Relaxed point defects in MgMoO4 (C2/m)

Each is one defect in a periodic cell, named by the atoms that it adds and removes. Nearby atoms may have rearranged, and its site needn't be the most stable one. Unless it was free, the lattice is the bulk crystal's, which may come from another functional.

One interstitial Se atom (Mg16Mo16O64Se), loosely relaxed in r2SCAN:
97
Lattice="-8.2762 0 -6.6548 2.0125 -9.2765 -6.7479 -2.0125 -9.2765 6.7479" pbc="T T T"
O -6.481 -10.706 -11.401
O -6.458 -7.878 -11.382
Mg -4.928 -9.27 -11.024
Mo -7.254 -6.97 -10.042
O -6.105 -12.638 -9.463
O -6.004 -5.983 -9.359
O -5.513 -9.173 -9.08
Mo -5.288 -9.305 -7.341
O -4.479 -13.916 -6.959
O -4.547 -10.836 -7.019
O 0.631 -9.24 -7.018
O -4.505 -4.622 -6.927
O -4.307 -7.978 -6.819
Mg -8.265 -16.883 -6.663
Mg -3.136 -12.227 -6.707
Mg -8.158 -7.706 -6.671
Mg -3.156 -6.283 -6.669
O -6.917 -3.18 -6.665
Mg -8.24 -1.613 -6.707
Mg -8.255 -10.956 -6.643
O -1.929 -10.578 -6.555
O -6.679 -6.271 -6.622
O -6.969 -12.526 -6.513
O -6.904 -15.401 -6.395
O -6.87 -9.295 -6.383
O -1.718 -7.714 -6.419
Mo -0.952 -9.227 -6.07
Mo -6.168 -4.666 -6.072
Mo -6.075 -13.927 -6.018
O -3.365 -15.318 -4.666
O -3.321 -12.501 -4.681
O -8.433 -10.696 -4.626
O -8.51 -7.868 -4.572
O -3.301 -6.048 -4.602
O -3.271 -3.226 -4.595
O -5.886 -13.856 -4.274
O -0.73 -9.343 -4.325
Mg -1.76 -4.657 -4.26
O -5.898 -4.61 -4.326
Mg -1.859 -13.926 -4.241
Mg -6.92 -9.287 -4.241
O -0.381 -12.49 -4.053
O -5.322 -10.59 -4.057
O -0.204 -5.98 -4.113
O -5.472 -1.397 -4.054
O -5.349 -17.259 -4.022
O -5.412 -7.911 -4.033
Mo 0.94 -11.558 -3.405
Mo -4.146 -16.229 -3.311
Mo -9.275 -11.587 -3.3
Mo -4.127 -11.613 -3.323
Mo -4.147 -6.97 -3.308
Mo -4.174 -2.306 -3.337
O -2.875 -17.163 -2.588
O -8.043 -12.579 -2.596
O -2.863 -10.656 -2.614
O -2.929 -7.985 -2.594
O -2.978 -1.261 -2.643
O -8.102 -5.983 -2.453
Mg -1.347 -9.282 -2.389
Mg -6.5 -4.654 -2.356
Mg -6.493 -13.898 -2.323
O -2.496 -13.83 -2.337
O -7.445 -9.389 -2.299
O -2.193 -4.793 -2.224
O 0.164 -7.855 -2.062
O -4.993 -15.345 -1.985
O -4.993 -12.463 -1.984
O 0.242 -10.661 -2.015
O -4.957 -6.046 -1.991
O -4.919 -3.252 -1.995
Mo -2.192 -13.884 -0.609
Mo -7.297 -9.304 -0.556
Mo -2.104 -4.461 -0.511
O -1.581 -2.815 -0.44
O -1.274 -15.314 -0.254
O -1.347 -12.431 -0.184
O -1.342 -9.287 -0.25
O -6.429 -7.857 -0.147
O -1.071 -6.043 -0.055
O -6.461 -10.727 -0.036
Mg -5.142 -6.314 0.045
Mg -5.154 -12.264 0.078
O -3.841 -10.675 0.183
O -3.773 -13.911 0.335
O -8.91 -9.279 0.349
O -3.753 -7.777 0.252
O -3.711 -4.607 0.306
Mo -2.951 -9.267 0.661
Se -0.475 -4.991 1.392
O -2.787 -9.331 2.405
O -2.25 -12.574 2.657
O -2.564 -6.133 2.932
Mo -1.065 -6.934 3.407
Mg -3.37 -9.272 4.347
O -1.819 -10.671 4.668
O -1.734 -7.944 4.729

One interstitial Se atom (Mg16Mo16O64Se, charge +2), loosely relaxed in r2SCAN:
97
Lattice="-8.2762 0 -6.6548 2.0125 -9.2765 -6.7479 -2.0125 -9.2765 6.7479" pbc="T T T"
O -6.39 -10.734 -11.422
O -6.421 -7.882 -11.32
Mg -4.871 -9.269 -11.045
Mo -6.953 -11.348 -9.836
O -6.047 -5.97 -9.316
O -5.849 -12.49 -9.193
O -5.675 -9.727 -9.151
Mo -5.352 -9.365 -7.386
O -4.521 -7.87 -7.197
O 0.645 -9.271 -6.991
O -4.519 -4.636 -6.967
O -4.482 -13.916 -6.932
O -4.426 -10.686 -6.799
Mg -3.11 -12.257 -6.689
Mg -3.148 -6.328 -6.726
O -6.951 -15.364 -6.469
O -6.953 -12.469 -6.484
O -1.76 -10.777 -6.498
O -1.883 -7.9 -6.471
O -6.889 -9.322 -6.415
O -6.963 -6.081 -6.433
O -6.978 -3.204 -6.423
Mo -0.953 -9.307 -6.06
Mo -6.098 -13.914 -6.031
Mo -6.086 -4.641 -6.012
O -8.395 -7.812 -4.674
O -3.333 -6.067 -4.705
O -3.335 -3.222 -4.703
O -3.318 -15.373 -4.648
O -3.309 -12.474 -4.645
O -8.435 -10.678 -4.572
O -5.904 -13.904 -4.29
Mg -1.948 -13.933 -4.298
Mg -6.883 -9.289 -4.294
O -0.709 -9.33 -4.318
O -5.848 -4.647 -4.268
Mg -1.816 -4.645 -4.345
O -5.346 -7.956 -4.103
O -0.282 -5.998 -4.068
O -5.355 -1.336 -4.107
O -5.415 -17.226 -3.963
O -5.415 -10.619 -3.971
O 0.049 -12.636 -3.935
Mo -4.125 -6.962 -3.36
Mo 0.995 -6.951 -3.378
Mo -4.127 -2.319 -3.362
Mo -4.147 -16.247 -3.293
Mo -4.144 -11.594 -3.298
Mo -8.981 -7.195 -3.098
O -2.875 -7.937 -2.663
O -2.875 -1.339 -2.674
O -2.914 -17.217 -2.556
O -8.063 -12.587 -2.562
O -2.914 -10.616 -2.566
Mg -6.504 -13.915 -2.353
O -2.343 -13.922 -2.367
Mg -1.37 -9.277 -2.396
O -7.696 -8.819 -2.408
O -7.888 -6.056 -2.436
O -2.526 -4.662 -2.427
Mg -6.343 -4.641 -2.308
O 0.271 -7.943 -2.056
O -4.95 -15.309 -1.993
O -4.944 -12.525 -1.99
O 0.124 -10.741 -2.011
O -4.961 -6.115 -1.991
O -4.949 -3.172 -1.989
Mo -2.202 -4.641 -0.709
Mo -2.193 -13.917 -0.61
Mo -7.37 -9.188 -0.644
O -6.531 -10.681 -0.465
O -1.325 -3.141 -0.463
O -1.307 -6.126 -0.43
O -1.369 -9.284 -0.242
O -1.357 -15.358 -0.13
O -1.361 -12.473 -0.134
O -6.445 -7.868 -0.054
Mg 0.012 -7.624 -0.066
Mg 0.007 -1.656 -0.068
Mg -5.159 -12.225 0.022
Mg -0.055 -16.857 0.062
Mg -0.055 -10.976 0.061
Mg -5.129 -6.302 0.053
O -3.776 -7.781 0.238
O -3.797 -13.919 0.279
O -3.895 -10.657 0.295
O -8.904 -9.238 0.33
O -3.767 -4.645 0.303
Mo -2.966 -9.244 0.69
Se -1.099 -4.636 1.884
O -2.717 -9.199 2.431
O -2.299 -12.56 2.685
O -1.991 -5.918 2.785
Mo -1.02 -11.608 3.371
Mg -3.382 -9.28 4.352
O -1.741 -10.61 4.689
O -1.893 -7.808 4.734

One interstitial Se atom (Mg16Mo16O64Se, charge +4), loosely relaxed in r2SCAN:
97
Lattice="-8.2762 0 -6.6548 2.0125 -9.2765 -6.7479 -2.0125 -9.2765 6.7479" pbc="T T T"
O -6.418 -7.848 -11.46
O -6.486 -10.68 -11.323
Mg -4.944 -9.324 -11.003
Mo -7.24 -11.64 -9.995
O -6.285 -5.953 -9.525
O -6.002 -12.63 -9.303
O -5.711 -8.984 -9.123
Mo -5.335 -9.177 -7.399
O -4.416 -10.634 -7.16
O -4.396 -13.925 -7.124
O 0.607 -9.363 -6.993
O -4.446 -7.79 -6.874
Mg -3.131 -12.19 -6.764
O -4.408 -4.66 -6.834
Mg -8.081 -16.814 -6.685
Mg -8.083 -11.041 -6.674
O -1.753 -7.939 -6.571
Mg -8.283 -7.577 -6.59
Mg -3.056 -6.369 -6.595
Mg -8.243 -1.726 -6.581
O -6.894 -6.133 -6.486
O -6.946 -3.263 -6.475
O -6.881 -9.286 -6.394
O -6.632 -15.305 -6.264
O -6.658 -12.566 -6.268
O -1.814 -10.746 -6.128
Mo -0.885 -9.297 -5.988
Mo -6.077 -4.683 -6.005
Mo -5.668 -13.925 -5.88
O -4.02 -12.624 -4.867
O -3.965 -15.176 -4.834
O -8.392 -10.755 -4.647
O -8.57 -7.944 -4.607
O -3.213 -6.165 -4.587
O -3.233 -3.154 -4.599
Mg -1.638 -13.948 -4.287
O -5.865 -4.678 -4.275
Mg -1.886 -4.669 -4.261
Mg -6.943 -9.215 -4.248
O -0.545 -8.925 -4.202
O -0.34 -6.13 -4.213
O -0.241 -12.563 -4.061
O -5.466 -7.84 -4.071
O -5.46 -1.419 -4.037
O -5.406 -17.356 -3.891
Se -8.175 -13.95 -3.923
O -6.415 -13.94 -3.932
O -5.383 -10.442 -3.843
Mo 0.654 -7.362 -3.551
Mo -4.206 -16.249 -3.373
Mo -4.204 -11.592 -3.37
Mo -4.138 -7.048 -3.299
Mo -4.142 -2.268 -3.303
Mo -9.241 -6.998 -3.22
O -2.708 -17.041 -3.002
O -2.682 -10.851 -2.994
O -8.328 -12.686 -2.786
O -3.041 -8.188 -2.553
O -2.432 -13.943 -2.454
O -7.964 -6.073 -2.511
O -3.01 -1.171 -2.544
Mg -6.447 -4.683 -2.399
Mg -1.419 -9.413 -2.343
O -7.607 -9.271 -2.331
O -2.288 -4.674 -2.293
Mg -6.14 -13.929 -1.994
O 0.231 -10.697 -2.022
O -4.866 -6.091 -1.974
O -4.864 -3.245 -1.995
O -4.886 -15.441 -1.914
O -4.874 -12.429 -1.924
O 0.067 -7.819 -1.946
Mo -2.123 -13.922 -0.703
Mo -7.298 -9.349 -0.599
Mo -2.184 -4.63 -0.543
O -1.182 -15.319 -0.265
O -1.223 -12.492 -0.278
O -6.526 -10.853 -0.215
O -1.407 -9.303 -0.234
O -6.316 -7.982 -0.163
O -1.373 -3.167 -0.104
Mg -5.096 -6.366 0.014
O -1.314 -6.038 -0.042
Mg -5.095 -12.213 0.143
O -3.863 -10.568 0.155
O -3.681 -13.933 0.284
O -8.882 -9.275 0.35
O -3.809 -4.648 0.412
O -3.706 -7.767 0.636
Mo -2.903 -9.285 0.758
O -2.382 -12.522 2.514
O -2.594 -9.728 2.548
O -2.194 -5.989 2.753
Mo -1.407 -11.255 3.155
Mg -3.459 -9.181 4.417
O -1.847 -7.919 4.724
O -1.798 -10.8 4.8

One interstitial Se atom (Mg16Mo16O64Se, charge -1, atomic moments summing to 0.7 μB), loosely relaxed in r2SCAN:
97
Lattice="-8.2762 0 -6.6548 2.0125 -9.2765 -6.7479 -2.0125 -9.2765 6.7479" pbc="T T T"
O -6.502 -10.73 -11.369
O -6.438 -7.888 -11.39
Mg -4.926 -9.301 -11.022
Mo -7.248 -6.973 -10.06
O -5.997 -5.986 -9.375
O -6.045 -12.572 -9.279
O -5.466 -9.204 -9.07
Mo -5.289 -9.304 -7.324
O -4.509 -10.807 -6.95
O 0.646 -9.236 -7.023
O -4.477 -13.908 -6.936
O -4.522 -4.624 -6.926
O -4.348 -7.946 -6.807
Mg -8.244 -16.888 -6.681
Mg -3.091 -12.246 -6.697
Mg -8.26 -10.937 -6.657
Mg -8.219 -7.631 -6.67
Mg -3.179 -6.273 -6.678
O -6.739 -6.222 -6.615
O -6.837 -3.111 -6.617
O -6.955 -12.486 -6.476
O -1.884 -10.604 -6.537
O -1.746 -7.728 -6.511
O -6.929 -15.364 -6.382
O -6.887 -9.274 -6.393
Mo -0.95 -9.21 -6.094
Mo -6.073 -13.904 -6.006
Mo -6.193 -4.644 -6.025
Se -8.716 -4.807 -5.124
O -3.376 -15.328 -4.671
O -3.319 -12.5 -4.666
O -8.437 -10.688 -4.636
O -8.484 -7.859 -4.57
O -3.289 -6.06 -4.626
O -3.272 -3.22 -4.609
Mg -1.845 -13.939 -4.262
O -5.88 -13.846 -4.261
O -0.765 -9.239 -4.346
O -5.827 -4.626 -4.292
Mg -1.767 -4.649 -4.261
Mg -6.926 -9.267 -4.25
O -5.323 -10.58 -4.059
O -0.205 -5.981 -4.123
O -5.348 -17.27 -4.032
O -5.412 -7.896 -4.022
O -5.448 -1.405 -4.041
O -0.425 -12.508 -3.899
Mo 0.973 -11.609 -3.354
Mo -4.152 -16.233 -3.316
Mo -9.274 -11.576 -3.303
Mo -4.131 -11.604 -3.32
Mo -4.142 -6.947 -3.31
Mo -4.153 -2.316 -3.322
O -2.874 -17.165 -2.6
O -8.047 -12.576 -2.596
O -2.867 -10.645 -2.612
O -2.934 -7.977 -2.608
O -2.958 -1.26 -2.641
Mg -1.341 -9.261 -2.399
O -8.072 -5.971 -2.423
Mg -6.506 -13.897 -2.309
O -2.521 -13.883 -2.346
O -7.438 -9.444 -2.304
O -2.301 -4.719 -2.303
Mg -6.487 -4.644 -2.339
O 0.21 -7.876 -2.082
O -5.011 -15.352 -1.994
O -5.002 -12.454 -1.983
O 0.261 -10.63 -2.03
O -4.953 -6.041 -1.979
O -4.928 -3.234 -1.978
Mo -2.195 -13.906 -0.623
Mo -7.304 -9.288 -0.563
Mo -2.089 -4.596 -0.553
O -1.487 -2.939 -0.455
O -1.289 -15.343 -0.259
O -1.356 -9.296 -0.265
O -1.331 -6.239 -0.34
O -1.317 -12.459 -0.231
O -6.511 -7.787 -0.199
O -6.389 -10.644 0.002
Mg -5.126 -6.311 0.046
Mg 0.008 -1.661 -0.045
Mg -5.177 -12.276 0.081
O -3.775 -10.787 0.201
O -3.87 -7.904 0.227
O -3.77 -13.917 0.328
O -8.914 -9.301 0.35
O -3.709 -4.636 0.326
Mo -2.963 -9.323 0.65
O -2.784 -9.348 2.393
O -2.241 -12.566 2.645
O -2.569 -6.146 2.902
Mo -1.03 -6.878 3.372
Mg -3.342 -9.249 4.337
O -1.814 -10.659 4.664
O -1.706 -7.906 4.703

One interstitial Se atom (Mg16Mo16O64Se, charge +1, atomic moments summing to 0.8 μB), loosely relaxed in r2SCAN:
97
Lattice="-8.2762 0 -6.6548 2.0125 -9.2765 -6.7479 -2.0125 -9.2765 6.7479" pbc="T T T"
O -6.471 -10.715 -11.393
O -6.447 -7.869 -11.356
Mg -4.919 -9.262 -11.016
Mo -7.249 -6.961 -10.018
O -6.099 -12.652 -9.444
O -6.006 -5.981 -9.306
O -5.529 -9.199 -9.082
Mo -5.294 -9.296 -7.342
O -4.483 -13.916 -6.969
O -4.535 -10.812 -6.998
O 0.635 -9.253 -7.003
O -4.49 -4.61 -6.94
O -4.34 -7.937 -6.849
Mg -3.152 -12.213 -6.71
Mg -8.178 -7.73 -6.663
Mg -3.117 -6.305 -6.686
Mg -8.28 -16.881 -6.626
Mg -8.259 -10.959 -6.629
O -7.08 -3.311 -6.608
O -6.976 -12.529 -6.519
O -1.909 -10.601 -6.545
O -6.749 -6.243 -6.511
O -6.901 -15.409 -6.423
O -6.874 -9.292 -6.38
O -1.72 -7.735 -6.409
Mo -0.949 -9.243 -6.054
Mo -6.096 -4.68 -6.076
Mo -6.081 -13.932 -6.033
O -3.329 -15.32 -4.669
O -3.308 -12.494 -4.681
O -8.427 -10.704 -4.609
O -8.476 -7.879 -4.569
O -3.317 -6.049 -4.633
O -3.278 -3.227 -4.613
O -5.882 -13.871 -4.29
Mg -1.863 -13.901 -4.253
O -0.72 -9.355 -4.31
Mg -1.76 -4.663 -4.299
O -5.905 -4.608 -4.33
Mg -6.893 -9.309 -4.236
O -0.19 -5.97 -4.099
O -5.478 -1.403 -4.084
O -5.329 -17.259 -4.017
O -0.346 -12.497 -4.05
O -5.314 -10.592 -4.041
O -5.407 -7.915 -4.04
Mo 0.961 -11.55 -3.381
Mo -4.176 -2.297 -3.359
Mo -4.127 -16.223 -3.313
Mo -9.271 -11.592 -3.283
Mo -4.111 -11.611 -3.316
Mo -4.142 -6.97 -3.321
Mo -9.283 -7.002 -3.215
O -2.982 -1.248 -2.67
O -2.856 -17.147 -2.578
O -8.043 -12.58 -2.559
O -2.853 -10.66 -2.593
O -2.92 -7.981 -2.61
O -8.042 -6.043 -2.47
Mg -6.478 -13.896 -2.359
Mg -1.35 -9.276 -2.384
Mg -6.473 -4.643 -2.35
O -2.451 -13.855 -2.347
O -7.488 -9.328 -2.302
O -2.25 -4.85 -2.286
O -4.98 -15.335 -1.992
O -4.973 -12.478 -1.987
O 0.244 -10.661 -2
O 0.155 -7.837 -2.039
O -4.96 -6.051 -2
O -4.908 -3.241 -2.005
Mo -2.181 -13.887 -0.611
Mo -7.307 -9.317 -0.556
Mo -2.171 -4.458 -0.596
O -1.611 -2.831 -0.537
O -1.274 -15.314 -0.226
O -1.353 -12.429 -0.176
O -1.344 -9.275 -0.235
O -6.511 -10.784 -0.088
O -6.408 -7.899 -0.121
Mg -5.161 -6.322 0.035
O -1.098 -6.011 -0.03
Mg 0.006 -1.603 -0.047
Mg -5.117 -12.239 0.066
O -3.864 -10.635 0.216
O -3.729 -7.737 0.247
O -3.771 -13.911 0.321
O -8.918 -9.279 0.347
O -3.74 -4.592 0.27
Mo -2.953 -9.233 0.674
Se -0.635 -4.958 1.406
O -2.766 -9.262 2.419
O -2.255 -12.569 2.677
O -2.391 -6.04 2.819
Mg -3.389 -9.289 4.354
O -1.813 -10.662 4.68
O -1.791 -7.919 4.741

One interstitial Se atom (Mg16Mo16O64Se, charge +3, atomic moments summing to 0.8 μB), loosely relaxed in r2SCAN:
97
Lattice="-8.2762 0 -6.6548 2.0125 -9.2765 -6.7479 -2.0125 -9.2765 6.7479" pbc="T T T"
O -6.406 -10.748 -11.44
O -6.415 -7.889 -11.319
Mg -4.854 -9.242 -11.059
Mo -6.886 -11.265 -9.806
O -6.062 -5.971 -9.318
O -5.849 -12.499 -9.214
O -5.69 -9.726 -9.165
Mo -5.356 -9.344 -7.376
O -4.536 -7.85 -7.195
O 0.645 -9.266 -6.995
O -4.523 -4.636 -6.974
O -4.471 -13.915 -6.934
O -4.419 -10.656 -6.803
Mg -3.114 -12.244 -6.68
Mg -3.142 -6.321 -6.731
O -6.94 -15.369 -6.493
O -6.946 -12.466 -6.503
O -1.751 -10.782 -6.494
O -1.898 -7.907 -6.471
O -6.89 -9.316 -6.417
O -6.981 -6.078 -6.438
O -6.997 -3.213 -6.437
Mo -0.954 -9.305 -6.061
Mo -6.098 -13.914 -6.043
Mo -6.089 -4.641 -6.029
O -8.413 -7.809 -4.692
O -3.353 -6.063 -4.708
O -3.349 -3.22 -4.704
O -3.317 -15.369 -4.649
O -3.312 -12.469 -4.648
O -8.431 -10.67 -4.571
Mg -1.807 -4.643 -4.378
O -5.915 -13.908 -4.303
Mg -1.974 -13.922 -4.289
Mg -6.867 -9.316 -4.309
O -0.697 -9.32 -4.32
O -5.891 -4.641 -4.276
O -5.371 -7.953 -4.092
O -0.284 -6.002 -4.08
O -5.377 -1.335 -4.096
O -5.408 -17.221 -3.972
O 0.086 -12.648 -3.994
O -5.411 -10.621 -3.979
Mo -4.131 -6.969 -3.366
Mo 0.987 -6.955 -3.384
Mo -4.131 -2.309 -3.368
Mo -4.146 -16.24 -3.292
Mo -4.146 -11.594 -3.295
Mo -8.903 -7.291 -3.061
O -2.872 -7.936 -2.675
O -2.874 -1.336 -2.683
O -2.918 -17.21 -2.551
O -8.077 -12.585 -2.566
O -2.921 -10.616 -2.559
O -7.868 -6.056 -2.468
O -2.482 -4.657 -2.463
Mg -6.513 -13.914 -2.363
O -2.333 -13.923 -2.365
Mg -1.382 -9.283 -2.406
O -7.705 -8.83 -2.418
Mg -6.314 -4.639 -2.3
O 0.256 -7.939 -2.053
O -4.957 -15.306 -1.996
O -4.952 -12.525 -1.994
O 0.102 -10.772 -2.03
O -4.93 -6.104 -1.981
O -4.92 -3.178 -1.98
Mo -2.239 -4.643 -0.745
Mo -2.194 -13.918 -0.608
Mo -7.37 -9.213 -0.63
O -6.548 -10.707 -0.448
O -1.337 -6.076 -0.302
O -1.349 -3.197 -0.321
O -1.367 -9.288 -0.248
O -1.363 -15.354 -0.116
O -1.369 -12.475 -0.123
O -6.435 -7.901 -0.054
Mg -0.003 -7.626 -0.073
Mg -0.009 -1.656 -0.075
Mg -5.151 -12.234 0.019
Mg -0.066 -16.844 0.065
Mg -0.069 -10.989 0.063
Mg -5.132 -6.314 0.065
O -3.765 -7.773 0.246
O -3.804 -13.918 0.274
O -3.908 -10.647 0.29
O -8.903 -9.244 0.33
O -3.74 -4.643 0.337
Mo -2.965 -9.245 0.688
Se -1.009 -4.64 2.01
O -2.705 -9.215 2.429
O -2.3 -12.557 2.671
O -1.932 -5.91 2.745
Mo -1.028 -11.603 3.365
Mg -3.393 -9.269 4.343
O -1.758 -10.615 4.694
O -1.91 -7.783 4.721

One interstitial Se atom (Mg32Mo32O128Se, charge -2), relaxed in r2SCAN:
193
Lattice="-4.0249 0 13.4957 8.2762 9.2765 6.6548 -8.2762 9.2765 -6.6548" pbc="T T T"
Mg -6.947 9.248 -4.257
O -5.394 10.629 -4.056
O -5.38 7.932 -4.021
Mo -4.141 6.936 -3.318
Mo -4.15 11.589 -3.316
O -7.457 9.4 -2.312
O -4.955 6.042 -1.981
O -4.979 12.479 -1.979
Mo -2.173 4.638 -0.612
Mo -7.305 9.317 -0.569
O -1.424 12.259 -0.468
Mo -2.078 13.912 -0.542
O -1.423 15.564 -0.474
O -1.362 9.238 -0.265
O -1.311 3.199 -0.172
O -1.312 6.077 -0.174
O -6.442 7.872 -0.143
O -6.471 10.754 -0.075
Mg 0.003 1.655 0.007
Mg 0.002 7.621 0.007
Mg -5.16 6.297 0.052
Mg -5.088 12.255 0.066
O -3.795 7.771 0.192
O -3.766 4.637 0.313
O -8.913 9.301 0.345
O -3.85 10.648 0.263
O -3.718 13.913 0.339
Mo -2.959 9.217 0.663
Se -0.455 13.915 1.691
O -0.174 1.416 2.043
O -0.175 7.86 2.042
O -5.312 6.064 2.109
O -0.222 10.72 2.056
O -5.393 12.509 2.093
O -0.225 17.109 2.054
Mg -3.791 4.638 2.447
O 2.361 4.64 2.387
O -2.773 9.148 2.403
Mg 1.329 9.303 2.397
O 2.5 13.916 2.381
Mg -8.941 9.269 2.48
Mg -3.837 13.913 2.49
O 2.879 7.923 2.595
O 2.897 10.618 2.635
O -2.238 3.301 2.669
O -2.239 5.976 2.669
O -7.382 7.94 2.715
O -7.41 10.612 2.733
O -2.588 12.407 2.889
O -2.587 15.418 2.893
Mo 4.125 6.965 3.338
Mo 4.135 11.616 3.338
Mo -1.01 11.733 3.337
Mo -1.01 16.097 3.338
Mo -1.002 2.305 3.378
Mo -6.14 6.963 3.441
Mo -1.002 6.971 3.378
Mo -6.17 11.602 3.437
O 0.233 3.299 4.089
O 0.233 5.977 4.089
O -4.9 7.954 4.146
O -4.912 10.623 4.129
Mg 1.788 4.638 4.335
O 0.818 9.149 4.343
Mg -3.31 9.335 4.336
O 0.249 12.536 4.273
Mg 1.758 13.915 4.311
O 0.252 15.297 4.274
O -4.382 4.637 4.39
O -9.507 9.275 4.429
O -4.54 13.914 4.42
O -1.827 1.421 4.716
O 3.299 6.075 4.675
O -1.827 7.856 4.716
O -1.726 10.685 4.681
O 3.32 12.51 4.674
O -1.727 17.145 4.681
O -6.968 6.065 4.768
O -7.005 12.488 4.775
Mo -4.193 4.638 6.137
Mo 0.971 9.236 6.085
Mo -4.212 13.914 6.138
Mo -9.334 9.298 6.178
O 6.914 9.314 6.39
O 1.776 4.639 6.462
O -3.383 9.275 6.486
O 1.829 10.685 6.507
O -3.336 12.462 6.517
O 1.774 13.915 6.499
O -3.335 15.365 6.518
O -3.33 3.197 6.576
O -3.331 6.079 6.575
O 1.809 7.801 6.582
O -8.431 7.899 6.645
O -8.519 10.768 6.611
Mg -2.005 1.66 6.747
Mg 3.19 6.298 6.721
Mg -2.006 7.616 6.746
Mg -1.984 10.938 6.697
Mg 3.115 12.256 6.706
Mg -1.985 16.892 6.696
Mg -7.222 6.268 6.811
O 4.478 10.778 6.845
Mg -7.155 12.254 6.821
O -0.684 3.199 6.938
O -0.685 6.077 6.937
O 4.431 7.9 6.923
O -5.822 7.789 6.965
O -0.637 9.251 7
O -5.867 10.68 6.975
O -0.694 12.472 7.017
O -0.693 15.359 7.016
O -5.789 4.638 7.051
O -10.934 9.281 7.097
O -5.793 13.914 7.091
Mo 5.318 9.335 7.319
Mo 0.178 4.639 7.384
Mo -4.987 9.244 7.4
Mo 0.173 13.915 7.424
O 2.885 6.043 8.749
O -2.191 1.425 8.795
O -2.191 7.851 8.795
O -2.199 10.671 8.755
O 2.964 12.487 8.764
O -2.201 17.157 8.755
O -7.31 6.061 8.852
O -7.344 12.496 8.858
O 0.336 4.64 9.133
O -4.795 9.232 9.146
Mg -0.664 9.281 9.134
O 5.504 9.408 9.059
Mg -5.815 4.638 9.19
O 0.393 13.916 9.166
Mg -5.824 13.913 9.264
O -4.254 3.309 9.405
O -4.255 5.967 9.405
O 0.869 7.941 9.387
O 0.893 10.613 9.37
O -4.271 12.562 9.394
O -4.272 15.266 9.395
Mo -3.016 2.325 10.121
Mo 2.108 6.95 10.092
Mo -3.017 6.951 10.12
Mo -3.013 11.579 10.086
Mo 2.136 11.589 10.095
Mo -3.015 16.249 10.086
O -1.777 3.306 10.842
O -1.779 5.97 10.842
O 3.366 7.929 10.783
O 3.375 10.598 10.802
O -1.762 12.563 10.777
O -1.765 15.265 10.778
O -6.918 7.91 10.892
O -6.954 10.563 10.861
Mg 4.967 9.219 10.992
O -6.385 4.637 11.137
Mg -0.225 4.639 11.079
Mg -5.372 9.264 11.102
O -1.23 9.274 11.083
Mg -0.246 13.915 11.113
O -6.4 13.907 11.189
O 1.272 6.065 11.431
O -3.801 10.638 11.4
O 1.308 12.487 11.423
O -3.804 17.191 11.399
O -3.839 1.433 11.452
O -3.84 7.844 11.451
Mo -1.057 9.253 12.832
O 4.893 9.279 13.141
O -0.254 4.639 13.223
O -0.301 13.915 13.22
O -0.242 7.784 13.267
O -0.156 10.654 13.298
Mg 1.122 6.298 13.477
Mg -4.017 10.967 13.47
Mg 1.054 12.284 13.465
O -2.554 12.362 13.546
O -2.556 15.466 13.544
Mg -4.02 16.86 13.469
O 2.411 7.872 13.632
O 2.454 10.764 13.619
O -2.707 3.197 13.69
O -2.709 6.078 13.688
O -2.658 9.27 13.751
Mo -1.854 4.638 14.136
Mo 3.29 9.309 14.056
Mo -1.989 13.915 14.162
O 0.934 6.057 15.515
O 0.965 12.491 15.507
O 3.481 9.323 15.802
O 1.318 7.994 17.515
O 1.359 10.644 17.549
Mg 2.904 9.29 17.757
